Relaxed structures: P-43m Cu3TaSe4(110) on I-42d CuInS2(110)

2 cells of Cu3TaSe4(110) on 2 of CuInS2(110), with [1-10] along [1-10]; the film is strained by −1.2% and −2.2% in the plane and +1.5% along its normal. The learned potential PET-MAD placed the film on the substrate, for up to three pairs of terminations. DFT then relaxed up to 6 Å on each side of the interface, with the rest of the substrate held and the rest of the film rigid, and the same atoms of each slab alone.

The interface (54 Cu, 24 In, 48 S, 40 Se and 10 Ta atoms), relaxed in r2SCAN+rVV10:
176
Lattice="4.4591 6.3681 0 -9.0945 6.3681 0 0 0 57.6" pbc="T T F"
S 1.046 3.769 7.042
S -1.272 10.137 7.042
S -1.075 0.843 7.166
S -3.393 7.211 7.166
Cu -0.854 2.984 7.842
In -5.427 5.997 7.774
In 1.35 5.997 7.774
Cu -3.172 9.352 7.842
Cu -4.719 3.312 9.024
Cu 2.058 3.312 9.024
S -2.435 3.916 9.111
S -4.753 10.284 9.111
In -9.027 6.399 9.191
In -2.251 6.399 9.191
S -6.765 7.344 9.331
S 0.012 7.344 9.331
S -5.639 4.064 11.016
S 1.138 4.064 11.016
In -1.183 3.179 11.126
Cu -5.688 6.367 11.126
Cu 1.089 6.367 11.126
In -3.501 9.547 11.126
S -3.504 7.072 11.251
S 3.273 7.072 11.251
S -6.908 7.072 12.962
S -0.131 7.072 12.962
Cu 0 0 13.075
In -4.547 3.184 13.075
In 2.229 3.184 13.075
Cu -2.318 6.368 13.075
S -2.231 4.072 13.188
S -4.549 10.441 13.188
S -1.072 0.888 14.906
S -3.39 7.256 14.906
Cu -1.159 3.184 15.019
In -5.706 6.368 15.019
In 1.071 6.368 15.019
Cu -3.477 9.552 15.019
S 1.028 3.888 15.131
S -1.29 10.256 15.131
S -2.36 3.888 16.849
S -4.678 10.256 16.849
In 0 0 16.962
Cu -4.547 3.184 16.962
Cu 2.23 3.184 16.962
In -2.318 6.368 16.962
S -6.778 7.256 17.075
S -0.001 7.257 17.075
S -5.619 4.072 18.793
S 1.157 4.073 18.793
In -1.159 3.184 18.906
Cu -5.706 6.368 18.906
Cu 1.071 6.368 18.906
In -3.477 9.552 18.906
S -3.519 7.072 19.019
S 3.257 7.072 19.019
S -6.908 7.072 20.736
S -0.131 7.072 20.736
Cu 0 0 20.849
In -4.547 3.184 20.849
In 2.23 3.184 20.849
Cu -2.318 6.368 20.849
S -2.231 4.072 20.962
S -4.549 10.441 20.962
S -1.072 0.888 22.68
S -3.39 7.256 22.68
Cu -1.159 3.184 22.793
In -5.706 6.368 22.793
In 1.071 6.368 22.793
Cu -3.477 9.552 22.793
S 1.028 3.888 22.905
S -1.29 10.256 22.905
S -2.301 3.913 24.65
S -4.662 10.297 24.598
In 0.027 0.042 24.734
Cu -4.499 3.227 24.734
Cu 2.255 3.22 24.725
In -2.294 6.391 24.731
S -6.756 7.304 24.842
S 0.028 7.29 24.849
S -5.6 4.245 26.479
S 1.278 4.135 26.591
In -3.387 9.563 26.603
In -1.044 3.319 26.733
Cu 1.143 6.413 26.696
S -1.161 0.826 26.777
Cu -5.814 6.551 26.802
S -3.532 7.108 26.764
Cu -8.595 6.476 28.038
In -4.287 3.113 28.189
Cu -2.203 6.323 28.438
S -0.077 7.117 28.479
In -6.656 9.386 28.509
S -4.448 10.639 28.557
S -2.163 4.107 28.812
S -6.656 7.022 28.842
Cu 0.782 6.692 30.432
Cu -3.626 9.752 30.387
Se -3.093 7.448 30.543
Se 1.63 4.47 30.61
Se -4.109 10.76 32.52
Se -1.857 4.306 32.586
Ta 0.388 5.138 32.602
Cu -1.897 6.718 32.56
Se -6.448 7.544 32.62
Se 0.345 7.614 32.573
Ta -4.164 8.288 32.568
Cu -6.383 9.96 32.643
Se -0.681 1.183 34.593
Cu -0.741 3.606 34.606
Se -5.228 4.37 34.595
Se 1.556 4.378 34.611
Cu -5.301 6.8 34.605
Cu 1.486 6.783 34.574
Se -2.992 7.523 34.58
Cu -3.047 9.935 34.57
Ta -1.839 1.981 36.596
Cu -4.12 3.571 36.601
Se -1.85 4.425 36.596
Ta -6.386 5.165 36.596
Cu -8.667 6.755 36.601
Se 0.32 7.519 36.599
Se -6.397 7.609 36.596
Se -4.227 10.703 36.599
Se -0.693 1.183 38.606
Cu -0.761 3.599 38.614
Se -5.24 4.367 38.606
Se 1.535 4.364 38.622
Cu -5.308 6.783 38.614
Cu 1.472 6.782 38.615
Se -3.012 7.548 38.622
Cu -3.075 9.966 38.615
Se -1.909 4.335 40.633
Ta 0.391 5.165 40.63
Cu -1.891 6.755 40.634
Se -6.457 7.519 40.633
Se 0.38 7.609 40.63
Ta -4.157 8.349 40.63
Cu -6.438 9.939 40.634
Se -4.167 10.793 40.63
Cu -0.757 3.598 42.648
Se 1.537 4.367 42.639
Cu -5.304 6.782 42.648
Cu 1.469 6.783 42.648
Se -3.011 7.551 42.639
Cu -3.078 9.967 42.648
Se -0.694 1.18 42.656
Se -5.242 4.364 42.656
Ta -1.839 1.981 44.663
Cu -4.12 3.571 44.668
Se -1.85 4.425 44.664
Ta -6.386 5.165 44.663
Cu -8.667 6.755 44.668
Se 0.32 7.519 44.666
Se -6.397 7.609 44.664
Se -4.227 10.703 44.666
Cu 1.492 6.721 46.637
Cu -3.055 9.905 46.637
Se -0.692 1.178 46.667
Cu -0.831 3.607 46.714
Se 1.496 4.323 46.728
Se -5.24 4.362 46.667
Cu -5.379 6.792 46.714
Se -3.052 7.507 46.728
Se 0.398 7.662 48.577
Se -4.15 10.846 48.577
Ta 0.379 5.161 48.741
Cu -1.876 6.78 48.72
Ta -4.168 8.345 48.741
Cu -6.423 9.964 48.72
Se -1.889 4.356 48.761
Se -6.436 7.54 48.761
Cu 1.811 6.77 50.191
Cu -2.736 9.954 50.191
Se 1.7 4.531 50.73
Se -2.847 7.715 50.73

The strained slab of P-43m Cu3TaSe4(110) alone (30 Cu, 40 Se and 10 Ta atoms), relaxed in r2SCAN+rVV10:
80
Lattice="4.4591 6.3681 0 -9.0945 6.3681 0 0 0 33.6" pbc="T T F"
Se 1.742 4.627 6.707
Se -2.805 7.811 6.707
Cu 1.811 6.887 7.182
Cu -2.736 10.071 7.182
Se -1.797 4.475 8.673
Ta 0.471 5.283 8.715
Cu -1.789 6.9 8.713
Se -6.344 7.659 8.673
Ta -4.076 8.467 8.715
Cu -6.336 10.084 8.713
Se 0.478 7.787 8.851
Se -4.069 10.971 8.851
Cu -0.723 3.731 10.714
Se 1.598 4.438 10.724
Cu -5.27 6.915 10.714
Se -2.949 7.622 10.724
Se -0.614 1.297 10.765
Se -5.162 4.481 10.765
Cu 1.567 6.836 10.789
Cu -2.981 10.02 10.789
Ta -1.762 2.104 12.765
Cu -4.043 3.694 12.77
Se -1.773 4.548 12.765
Ta -6.309 5.288 12.765
Cu -8.59 6.878 12.77
Se 0.397 7.641 12.768
Se -6.32 7.732 12.765
Se -4.15 10.825 12.768
Se -0.616 1.306 14.775
Cu -0.684 3.721 14.783
Se -5.163 4.489 14.775
Se 1.612 4.487 14.791
Cu -5.231 6.905 14.783
Cu 1.55 6.904 14.783
Se -2.935 7.671 14.791
Cu -2.998 10.088 14.783
Se -1.832 4.457 16.802
Ta 0.468 5.288 16.798
Cu -1.814 6.878 16.803
Se -6.38 7.641 16.802
Se 0.457 7.732 16.799
Ta -4.08 8.472 16.798
Cu -6.361 10.062 16.803
Se -4.09 10.916 16.799
Se -0.617 1.303 18.825
Cu -0.68 3.72 18.817
Se -5.165 4.487 18.825
Se 1.614 4.49 18.808
Cu -5.227 6.904 18.817
Cu 1.546 6.905 18.816
Se -2.934 7.674 18.808
Cu -3.001 10.089 18.816
Ta -1.762 2.104 20.832
Cu -4.043 3.694 20.837
Se -1.773 4.548 20.832
Ta -6.309 5.288 20.832
Cu -8.59 6.878 20.837
Se 0.397 7.641 20.835
Se -6.32 7.732 20.832
Se -4.15 10.825 20.835
Se -0.615 1.301 22.836
Se -5.163 4.485 22.836
Cu 1.569 6.844 22.806
Cu -2.978 10.028 22.806
Cu -0.754 3.73 22.883
Se 1.573 4.446 22.897
Cu -5.302 6.914 22.883
Se -2.975 7.63 22.897
Se 0.475 7.785 24.745
Se -4.073 10.969 24.745
Se -1.812 4.478 24.93
Ta 0.456 5.283 24.91
Cu -1.799 6.903 24.889
Se -6.359 7.662 24.93
Ta -4.091 8.467 24.91
Cu -6.346 10.086 24.889
Cu 1.888 6.893 26.36
Cu -2.659 10.077 26.36
Se 1.777 4.654 26.899
Se -2.77 7.838 26.899
